Relaxed surfaces of Ca4MgCo (F-43m)

Miller indices refer to the conventional cell with roughly a = 14.4 Å. A slab's termination, or an adsorbate's site, needn't be the most stable one. Unless it was free, the lattice is the bulk crystal's, which may come from another functional.

A (111) slab (32 Ca, 8 Co and 8 Mg atoms), relaxed in PBEsol with the first 20 atoms held:
48
Lattice="9.9284 0 0 -4.9642 8.5982 0 0 0 29.5367" pbc="T T F"
Ca 0 3.579 11.796
Ca -1.865 6.809 11.796
Ca 1.865 6.809 11.796
Co 0 5.732 13.606
Mg 1.548 0.894 13.695
Mg 8.381 0.894 13.695
Mg 4.964 6.811 13.695
Ca 4.964 0.575 13.92
Ca 2.98 4.012 13.92
Ca 6.948 4.012 13.92
Ca 0 3.648 15.616
Ca -1.805 6.774 15.616
Ca 1.805 6.774 15.616
Mg 0 0 16.222
Ca 3.1 1.79 16.858
Ca 6.829 1.79 16.858
Ca 4.964 5.019 16.858
Co -2.243 4.437 17.269
Co 2.243 4.437 17.269
Co 0 8.322 17.269
Ca 1.805 1.042 7.55
Ca 8.123 1.042 7.55
Ca 4.964 6.514 7.55
Mg 4.964 2.866 8.116
Ca -1.843 4.668 8.653
Ca 1.843 4.668 8.653
Ca 0 7.86 8.653
Co 0 2.512 9.264
Co -2.789 7.342 9.264
Co 2.789 7.342 9.264
Ca 0 0 10.498
Ca 2.963 1.711 10.64
Ca 6.965 1.711 10.64
Ca 4.964 5.177 10.64
Ca 0 5.732 18.566
Ca 0 2.268 18.83
Ca -3 7.464 18.83
Ca 3 7.464 18.83
Ca 4.964 0.661 19.845
Ca 3.054 3.969 19.845
Ca 6.874 3.969 19.845
Co 4.964 2.866 21.422
Mg 0 3.916 21.784
Mg -1.573 6.64 21.784
Mg 1.573 6.64 21.784
Ca 2.921 1.686 22.555
Ca 7.007 1.686 22.555
Ca 4.964 5.225 22.555

A (111) slab (32 Ca, 8 Co and 8 Mg atoms), relaxed in PBEsol with the first 21 atoms held:
48
Lattice="9.9284 0 0 -4.9642 8.5982 0 0 0 30.117" pbc="T T F"
Mg 4.964 2.866 11.936
Ca -1.865 4.656 12.572
Ca 1.865 4.656 12.572
Ca 0 7.885 12.572
Co 0 2.59 12.983
Co -2.721 7.303 12.983
Co 2.721 7.303 12.983
Ca 0 0 14.278
Ca 2.98 1.721 14.501
Ca 6.948 1.721 14.501
Ca 4.964 5.157 14.501
Ca 0 3.579 15.616
Ca -1.865 6.809 15.616
Ca 1.865 6.809 15.616
Co 0 5.732 17.426
Mg 1.548 0.894 17.515
Mg 8.381 0.894 17.515
Mg 4.964 6.811 17.515
Ca 4.964 0.575 17.741
Ca 2.98 4.012 17.741
Ca 6.948 4.012 17.741
Ca 1.879 1.085 7.62
Ca 8.049 1.085 7.62
Ca 4.964 6.428 7.62
Co 0 0 9.219
Mg 4.964 1.064 9.42
Mg 3.403 3.767 9.42
Mg 6.525 3.767 9.42
Ca 0 3.429 9.713
Ca -1.994 6.884 9.713
Ca 1.994 6.884 9.713
Ca 1.817 1.049 11.332
Ca 8.112 1.049 11.332
Ca 4.964 6.5 11.332
Ca 0 3.561 19.306
Ca -1.88 6.818 19.306
Ca 1.88 6.818 19.306
Mg 0 0 20.153
Ca 3.111 1.796 20.73
Ca 6.817 1.796 20.73
Ca 4.964 5.006 20.73
Co -2.214 4.454 20.775
Co 2.214 4.454 20.775
Co 0 8.288 20.775
Ca 0 5.732 21.908
Ca 0 2.442 22.539
Ca -2.849 7.377 22.539
Ca 2.849 7.377 22.539

A (110) slab (48 Ca, 12 Co and 12 Mg atoms), relaxed in PBEsol with the first 24 atoms held:
72
Lattice="9.9284 0 0 0 14.0408 0 0 0 28.3649" pbc="T T F"
Mg 4.964 2.416 12.474
Ca 0 12.764 12.732
Ca 3.1 10.531 12.791
Ca 6.829 10.531 12.791
Ca 1.984 7.02 12.911
Ca 7.944 7.02 12.911
Co 0 1.586 13.17
Co 4.964 8.607 13.647
Ca 2.98 0 13.907
Ca 6.948 0 13.907
Ca 1.865 3.51 14.026
Ca 8.064 3.51 14.026
Ca 4.964 5.744 14.086
Mg 0 9.436 14.343
Ca 0 0.873 15.891
Ca 4.964 2.806 15.891
Co 2.721 5.434 15.891
Co 7.207 5.434 15.891
Ca 0 6.147 15.891
Ca 3.159 8.297 15.891
Ca 6.769 8.297 15.891
Ca 4.964 11.235 15.891
Mg 1.548 11.625 15.891
Mg 8.381 11.625 15.891
Mg 0 9.793 7.592
Ca 1.803 3.33 7.867
Ca 8.125 3.33 7.867
Ca 4.964 5.596 7.874
Ca 2.915 13.888 8.078
Ca 7.013 13.888 8.078
Co 4.964 8.133 8.578
Ca 2.014 7.138 8.908
Ca 7.914 7.138 8.908
Co 0 1.747 8.954
Ca 3.197 10.425 9.039
Ca 6.731 10.425 9.039
Mg 4.964 2.365 9.248
Ca 0 12.833 9.243
Co 2.276 12.444 10.764
Co 7.652 12.444 10.764
Ca 0 4.201 10.852
Mg 3.405 4.585 10.852
Mg 6.523 4.585 10.852
Ca 0 9.837 10.893
Ca 4.964 13.161 10.922
Ca 1.862 1.299 10.978
Ca 8.067 1.299 10.978
Ca 4.964 7.783 11.032
Mg 0 9.447 17.539
Ca 4.964 5.694 17.714
Ca 1.901 3.457 17.767
Ca 8.027 3.457 17.767
Ca 3.101 13.99 17.86
Ca 6.827 13.99 17.86
Co 4.964 8.461 18.282
Ca 0 12.919 18.682
Ca 2.021 6.971 18.797
Ca 7.907 6.971 18.797
Co 0 1.794 18.895
Ca 3.025 10.444 19.015
Ca 6.903 10.444 19.015
Mg 4.964 2.227 19.459
Co 2.294 12.688 20.139
Co 7.635 12.688 20.139
Ca 0 4.168 20.618
Mg 3.416 4.524 20.741
Mg 6.513 4.524 20.741
Ca 4.964 7.803 20.835
Ca 1.881 1.12 20.92
Ca 8.047 1.12 20.92
Ca 4.964 12.887 20.937
Ca 0 11.496 21.491

A (100) slab (32 Ca, 8 Co and 8 Mg atoms), relaxed in PBEsol with the first 19 atoms held:
48
Lattice="9.9284 0 0 0 9.9284 0 0 0 28.2312" pbc="T T F"
Ca 2.98 2.98 12.115
Ca 6.948 2.98 12.115
Ca 2.98 6.948 12.115
Ca 6.948 6.948 12.115
Ca 4.964 0 12.988
Ca 0 1.805 13.391
Ca 0 8.123 13.391
Co 2.243 0 13.701
Co 7.685 0 13.701
Mg 1.548 4.964 14.53
Mg 8.381 4.964 14.53
Ca 4.964 4.964 14.921
Ca 3.1 1.865 15.625
Ca 6.829 1.865 15.625
Ca 3.1 8.064 15.625
Ca 6.829 8.064 15.625
Ca 0 0 16.329
Mg 0 3.417 16.719
Mg 0 6.512 16.719
Mg 3.401 0 7.625
Mg 6.527 0 7.625
Ca 0 0 8.072
Ca 1.864 3.005 8.622
Ca 8.064 3.005 8.622
Ca 1.864 6.923 8.622
Ca 8.064 6.923 8.622
Ca 4.964 4.964 9.583
Mg 4.964 1.583 9.747
Mg 4.964 8.346 9.747
Co 0 2.167 10.366
Co 0 7.762 10.366
Ca 1.841 0 10.856
Ca 8.088 0 10.856
Ca 0 4.964 11.123
Co 4.964 2.643 17.712
Ca 3.175 4.964 17.678
Ca 6.753 4.964 17.678
Co 4.964 7.285 17.712
Ca 4.964 0 18.254
Ca 2.079 2.139 19.15
Ca 7.85 2.139 19.15
Ca 2.079 7.79 19.15
Ca 7.85 7.79 19.15
Co 2.662 4.964 20.081
Co 7.266 4.964 20.081
Ca 0 4.964 20.151
Ca 4.964 3.339 20.497
Ca 4.964 6.589 20.497

A (331) slab (64 Ca, 16 Co and 16 Mg atoms), relaxed in PBEsol with the first 36 atoms held:
96
Lattice="9.9284 0 0 4.9642 21.6383 0 0 0 27.711" pbc="T T F"
Ca 4.964 7.144 11.62
Mg 6.512 20.426 11.735
Mg 13.345 20.426 11.735
Ca 3.1 12.1 11.782
Ca 6.829 12.1 11.782
Ca 9.928 20.046 11.825
Ca 1.865 4.983 12.191
Ca 8.064 4.983 12.191
Ca 7.944 8.656 12.471
Ca 11.913 8.656 12.471
Ca 8.123 17.186 12.499
Ca 11.733 17.186 12.499
Ca 4.964 15.094 12.992
Ca 2.98 1.594 13.112
Ca 6.948 1.594 13.112
Co 7.685 14.4 13.156
Co 12.172 14.4 13.156
Co 9.928 3.307 13.466
Mg 4.964 18.651 13.744
Ca 9.928 11.842 13.759
Mg 4.964 4.274 13.952
Ca 4.964 9.961 14.202
Ca 9.928 0.621 14.549
Co 9.928 18.003 14.611
Ca 9.928 15.116 14.842
Ca 9.928 6.38 15.046
Mg 3.417 6.759 14.957
Mg 6.512 6.759 14.957
Ca 8.064 20.072 15.003
Ca 11.793 20.072 15.003
Ca 3.1 12.955 15.412
Ca 6.829 12.955 15.412
Ca 1.805 3.52 15.72
Ca 8.123 3.52 15.72
Ca 6.948 16.628 15.692
Ca 12.908 16.628 15.692
Mg 9.931 9.964 7.571
Ca 9.929 15.476 7.82
Ca 4.965 6.265 8.121
Ca 1.797 4.164 8.539
Ca 8.132 4.164 8.54
Ca 4.964 20.796 8.536
Co 9.928 1.826 8.642
Mg 8.364 12.412 8.606
Mg 11.494 12.412 8.607
Ca 4.964 12.056 8.785
Ca 8.113 18.567 9.02
Ca 11.744 18.567 9.019
Ca 2.916 0.872 9.244
Ca 7.013 0.872 9.244
Ca 3.021 9.082 9.229
Ca 6.909 9.082 9.23
Ca 9.929 7.089 9.674
Co 2.847 6.299 10.022
Co 7.083 6.299 10.025
Ca 6.982 15.231 9.975
Ca 12.877 15.231 9.974
Co 9.929 16.863 10.105
Ca 4.964 3.95 10.546
Mg 9.928 10.591 10.58
Mg 4.966 17.947 10.647
Ca 9.93 1.969 11.098
Co 4.964 10.081 11.13
Ca 9.929 14.247 11.328
Ca 4.99 1.377 16.241
Ca 11.789 9.51 16.323
Ca 8.025 9.575 16.317
Co 7.747 0.717 16.542
Co 2.272 0.627 16.718
Co 4.965 11.537 16.877
Ca 4.932 19.887 17.024
Mg 4.953 4.998 17.098
Mg 9.963 12.172 17.232
Ca 9.966 17.858 17.279
Ca 4.947 8.643 17.379
Co 9.822 4.395 17.59
Ca 9.979 1.499 18.03
Mg 8.31 14.629 18.033
Ca 4.934 14.376 18.09
Mg 11.436 14.777 18.197
Ca 1.894 6.286 18.348
Ca 8.009 6.419 18.273
Ca 11.721 20.95 18.682
Ca 3.09 2.643 18.839
Ca 7.114 2.986 18.831
Co 2.647 8.796 18.832
Co 7.245 8.86 18.833
Ca 8.129 20.524 18.818
Ca 3.057 11.415 19.02
Ca 6.837 11.449 19.039
Ca 9.918 9.369 19.572
Ca 12.641 17.572 19.641
Co 10.331 18.836 19.588
Mg 9.871 13.063 20.177
Ca 4.952 8.124 20.469
Ca 9.086 16.775 20.454
